Relaxed crystal structures

C4H8PO4N3 (P1), relaxed in r2SCAN+D4:
{"group": "P1", "cell": {"a": 4.533, "b": 6.401, "c": 6.545, "alpha": 93.51, "beta": 91.01, "gamma": 99.81}, "sites": [["C", "1a", 0, 0, 0], ["C", "1a", 0.0521, 0.1198, 0.6609], ["C", "1a", 0.224, 0.9734, 0.6035], ["C", "1a", 0.2984, 0.8384, 0.7526], ["H", "1a", 0.2338, 0.7594, 0.0542], ["H", "1a", 0.2988, 0.9551, 0.4492], ["H", "1a", 0.3969, 0.2461, 0.2546], ["H", "1a", 0.5552, 0.6804, 0.5736], ["H", "1a", 0.5313, 0.6005, 0.8251], ["H", "1a", 0.8266, 0.2526, 0.9001], ["H", "1a", 1.0051, 0.5404, 0.3234], ["H", "1a", 0.9854, 0.2289, 0.5561], ["P", "1a", 0.5365, 0.4491, 0.2088], ["O", "1a", 0.3137, 0.5986, 0.2446], ["O", "1a", 0.6564, 0.4428, 0.9957], ["O", "1a", 0.7938, 0.5047, 0.3784], ["O", "1a", 0.8918, 0.0053, 0.1691], ["N", "1a", 0.1866, 0.8584, 0.9424], ["N", "1a", 0.4716, 0.6959, 0.715], ["N", "1a", 0.9491, 0.1351, 0.8528]]}

P2O2NH7 (P1), relaxed in r2SCAN+D4:
{"group": "P1", "cell": {"a": 5.981, "b": 4.425, "c": 5.399, "alpha": 82.39, "beta": 90.32, "gamma": 75.13}, "sites": [["O", "1a", 0, 0, 0], ["O", "1a", 0.6335, 0.2443, 0.2296], ["P", "1a", 0.7655, 0.2332, -0.0088], ["P", "1a", 0.2494, 0.8605, 0.6374], ["N", "1a", 0.3668, 0.8273, 0.3277], ["H", "1a", 0.628, 0.1722, 0.799], ["H", "1a", 0.7867, 0.5398, 0.9043], ["H", "1a", 0.1615, 0.1909, 0.5802], ["H", "1a", 0.0404, 0.7948, 0.5687], ["H", "1a", 0.2318, 0.897, 0.1918], ["H", "1a", 0.4762, -0.023, 0.293], ["H", "1a", 0.4631, 0.6009, 0.3083]]}

P2O2NH7 (P1), relaxed in r2SCAN+D4:
{"group": "P1", "cell": {"a": 4.44, "b": 4.656, "c": 7.848, "alpha": 74.29, "beta": 83.39, "gamma": 121.42}, "sites": [["O", "1a", 0, 0, 0], ["O", "1a", 0.0857, 0.8431, 0.7171], ["P", "1a", 0.0754, 0.1079, 0.7897], ["P", "1a", 0.4301, 0.0847, 0.4052], ["N", "1a", 0.5886, 0.2252, 0.1473], ["H", "1a", 0.8031, 0.1551, 0.7422], ["H", "1a", 0.4113, 0.4593, 0.6975], ["H", "1a", 0.2108, 0.2207, 0.3849], ["H", "1a", 0.1421, 0.7258, 0.4318], ["H", "1a", 0.3728, 0.1396, 0.0899], ["H", "1a", 0.7584, 0.5076, 0.0871], ["H", "1a", 0.7426, 0.1345, 0.1066]]}

CH9P2O2N (P1), relaxed in r2SCAN+D4:
{"group": "P1", "cell": {"a": 4.462, "b": 5.031, "c": 7.608, "alpha": 68.43, "beta": 85.23, "gamma": 88.62}, "sites": [["O", "1a", 0, 0, 0], ["O", "1a", 0.0834, 0.8639, 0.7027], ["P", "1a", -0.0441, 0.0693, 0.7927], ["P", "1a", 0.3347, 0.0443, 0.4196], ["N", "1a", 0.4629, 0.1486, 0.1585], ["C", "1a", 0.5033, 0.4611, 0.065], ["H", "1a", 0.6432, 0.0977, 0.7718], ["H", "1a", 0.0682, 0.3469, 0.6844], ["H", "1a", 0.0423, 0.1317, 0.3653], ["H", "1a", 0.3013, 0.7577, 0.4364], ["H", "1a", 0.3011, 0.0827, 0.0919], ["H", "1a", 0.6635, 0.0545, 0.1363], ["H", "1a", 0.5712, 0.5173, 0.9148], ["H", "1a", 0.6762, 0.5324, 0.1309], ["H", "1a", 0.292, 0.5675, 0.0781]]}

CH9P2O2N (P1), relaxed in r2SCAN+rVV10:
{"group": "P1", "cell": {"a": 4.441, "b": 5, "c": 7.573, "alpha": 68.1, "beta": 85.81, "gamma": 88.31}, "sites": [["O", "1a", 0, 0, 0], ["O", "1a", 0.0728, 0.8589, 0.7034], ["P", "1a", -0.0543, 0.0666, 0.7927], ["P", "1a", 0.3318, 0.0403, 0.4215], ["N", "1a", 0.4644, 0.1453, 0.1606], ["C", "1a", 0.5054, 0.4601, 0.0665], ["H", "1a", 0.6295, 0.0905, 0.7757], ["H", "1a", 0.0503, 0.3477, 0.6803], ["H", "1a", 0.0384, 0.1302, 0.3626], ["H", "1a", 0.3004, 0.751, 0.439], ["H", "1a", 0.3023, 0.081, 0.0917], ["H", "1a", 0.666, 0.0487, 0.1405], ["H", "1a", 0.5739, 0.5168, 0.9157], ["H", "1a", 0.6794, 0.5297, 0.1343], ["H", "1a", 0.2932, 0.5694, 0.0777]]}

C2H11P2O2N (P1), relaxed in r2SCAN+D4:
{"group": "P1", "cell": {"a": 4.728, "b": 6.296, "c": 7.089, "alpha": 65.95, "beta": 83.45, "gamma": 71.22}, "sites": [["O", "1a", 0, 0, 0], ["O", "1a", 0.2719, 1.1614, 0.6562], ["P", "1a", 0.9832, 0.1469, 0.7682], ["P", "1a", 0.4685, -0.0456, 0.4303], ["N", "1a", 0.527, -0.1472, 0.2121], ["C", "1a", 0.6521, 0.5845, 0.2736], ["C", "1a", 0.694, 0.5237, 1.0845], ["H", "1a", 0.8237, 0.0576, 0.6768], ["H", "1a", -0.135, 0.5255, 0.3538], ["H", "1a", 0.3212, 0.1946, 0.2946], ["H", "1a", 0.206, 0.8832, 0.4888], ["H", "1a", 0.3301, -0.0838, 0.1265], ["H", "1a", 0.684, -0.0709, 0.1171], ["H", "1a", 0.796, 0.3281, 0.1273], ["H", "1a", 0.4805, 0.5798, 0.0061], ["H", "1a", 0.8395, 0.6174, 0.9748], ["H", "1a", 0.501, 0.4971, 0.3832], ["H", "1a", 0.7935, 0.3863, 0.7307]]}
